Relaxed structures from a DFT study of these cases:
- bis(ethylbenzene)molybdenum adsorbed on a full inhibitor layer of acetic acid (bound by AcOH + NH2* → C2H3O2* + NH3; 4.3 per nm²) on amorphous Si3N4 with 4.3 NH2 and 4.3 NH per nm²
- the reaction [C2H3O2]* + Mo(PhEt)2 → [C2H3O2]Mo(PhEt)* + PhEt (Mo(PhEt)2 = bis(ethylbenzene)molybdenum) at a full inhibitor layer of acetic acid (bound by AcOH + NH2* → C2H3O2* + NH3; 4.3 per nm²) on amorphous Si3N4 with 4.3 NH2 and 4.3 NH per nm²
- bis(ethylbenzene)molybdenum adsorbed on a full inhibitor layer of acetic acid (bound by AcOH + NH2* → C2H3O2* + NH3; 4.3 per nm²), less one molecule per cell, on amorphous Si3N4 with 4.3 NH2 and 4.3 NH per nm²
- the reaction [C2H3O2]* + Mo(PhEt)2 → [C2H3O2]Mo(PhEt)* + PhEt (Mo(PhEt)2 = bis(ethylbenzene)molybdenum) at a full inhibitor layer of acetic acid (bound by AcOH + NH2* → C2H3O2* + NH3; 4.3 per nm²), less one molecule per cell, on amorphous Si3N4 with 4.3 NH2 and 4.3 NH per nm²
- the reaction Mo(PhEt)2 → Mo(PhEt)* + PhEt (Mo(PhEt)2 = bis(ethylbenzene)molybdenum) at a full inhibitor layer of acetic acid (bound by AcOH + NH2* → C2H3O2* + NH3; 4.3 per nm²), less one molecule per cell, on amorphous Si3N4 with 4.3 NH2 and 4.3 NH per nm²

They can include metastable forms and reference structures, such as a clean host or a free molecule. Learned potentials proposed many of the starting structures, and made any amorphous part.

A slab (C16H42MoN42O8Si31), relaxed in r2SCAN+rVV10 with the first 39 atoms held:
140
Lattice="10.7284 0 0 0.5929 10.8538 0 0 0 27.5" pbc="T T F"
H 2.188 4.547 6
H 5.754 2.33 6.18
H 10.494 4.261 6.169
H 3.997 7.335 6.398
H 6.981 8.052 6.417
H 3.483 2.948 6.589
H 6.258 10.457 6.727
H 5.228 4.859 6.786
Si 1.007 4.577 6.898
H 1.956 8.568 7.009
H 10.335 1.802 7.178
N 3.734 6.919 7.282
Si 5.192 1.868 7.478
N 3.711 2.662 7.536
N 8.811 6.255 7.483
H 2.967 10.382 7.474
N 5.474 0.144 7.553
H 8.732 0.884 7.605
H 11.187 8.916 7.608
N 0.959 6.191 7.706
Si 7.428 7.49 7.714
N 8.138 0.096 7.828
Si 4.791 5.75 7.882
Si 2.231 7.385 7.867
N 10.335 8.554 8.019
N 1.193 3.546 8.275
Si 10.277 6.88 8.401
N 3.258 10.443 8.433
Si 10.619 2.415 8.501
N 6.178 6.616 8.522
Si 6.697 0.455 8.707
N 6.376 2.136 8.839
Si 2.889 3.427 8.774
Si 9.291 9.658 8.783
Si 8.696 4.95 8.914
N 7.897 8.588 8.904
N 9.094 3.269 8.985
N 3.942 4.813 9.137
N 2.371 7.853 9.543
Si 2.265 0.798 9.614
N 0.547 1.148 9.568
Si 3.477 9.263 9.64
Si 7.492 3.032 9.831
N 9.807 5.958 9.777
N 7.267 4.738 9.879
N 3.1 2.26 9.985
N 4.978 8.65 10.041
Si 6.637 8.919 10.039
Si 6.418 6.196 10.219
N 7.105 10.533 10.344
N 9.647 10.543 10.305
Si 3.919 5.092 10.826
N 3.418 10.564 10.811
Si 10.53 0.27 10.904
Si 1.952 7.076 11.11
N 7.022 7.594 11.103
N 5.001 6.287 11.235
N 2.288 5.341 11.265
Si 10.03 5.74 11.436
N 7.75 2.451 11.459
Si 8.436 10.335 11.5
Si 3.649 2.448 11.612
N 4.638 3.798 11.65
Si 4.694 7.937 11.642
N 0.964 9.677 11.604
N 10.51 4.095 11.786
N 11.095 7.053 11.759
N 3.026 8 12.145
N 4.738 1.255 12.187
N 10.469 1.353 12.28
Si 9.415 2.766 12.297
Si 1.429 4.213 12.291
N 8.958 8.859 12.325
Si 4.368 10.696 12.266
N 8.66 5.96 12.419
Si 10.635 8.576 12.443
Si 6.43 1.708 12.468
N 2.195 2.684 12.523
Si 7.963 7.488 12.491
H 4.866 4.13 12.583
N 5.275 9.263 12.644
Si 2.132 9.373 12.85
N 7.379 0.374 12.9
Si 1.263 1.396 13.24
H 8.605 5.302 13.195
N 2.943 10.839 13.322
H 5.389 9.1 13.64
H 7.801 10.639 13.704
O 6.269 2.751 13.809
O 1.267 4.905 13.829
N 9.004 3.288 13.89
N 0.854 8.839 13.874
O 7.222 7.496 14.035
O 3.41 5.482 14.186
H 8.43 2.656 14.43
H 9.856 3.447 14.42
C 2.248 5.474 14.534
O 0.745 1.765 14.749
H 0.865 8.202 14.652
C 5.614 2.559 14.939
O 9.298 7.344 14.884
C 8.098 7.303 15.048
O 5.089 1.48 15.22
O 2.745 2.72 15.406
H 4.978 4.517 15.363
H 3.722 8.409 15.403
C 1.56 2.253 15.804
C 5.616 3.754 15.821
C 1.743 6.106 15.795
H 0.658 6.182 15.802
H 5.421 8.624 15.786
H 6.632 4.151 15.874
H 2.195 7.088 15.909
H 0.254 3.921 16.177
C 4.422 8.573 16.231
H 6.512 6.538 16.268
C 7.472 7.029 16.374
Mo 3.273 1.157 16.515
H 1.958 9.759 16.501
H 2.075 5.503 16.64
C 0.689 3.073 16.715
H 4.438 6.444 16.742
H 5.229 3.502 16.807
H 7.313 7.975 16.896
C 4.096 9.848 16.935
H 8.16 6.43 16.968
H 10.596 2.462 17.09
C 2.725 10.243 17.095
C 4.352 7.415 17.232
H 6.114 10.296 17.535
H 1.264 3.447 17.561
C 5.067 10.499 17.746
H 3.401 7.441 17.767
C 1.777 0.398 18.028
H 5.141 7.512 17.979
H 0.747 0.726 18.075
C 4.152 0.803 18.499
C 2.78 1.192 18.643
H 4.928 1.38 18.984
H 2.517 2.038 19.264
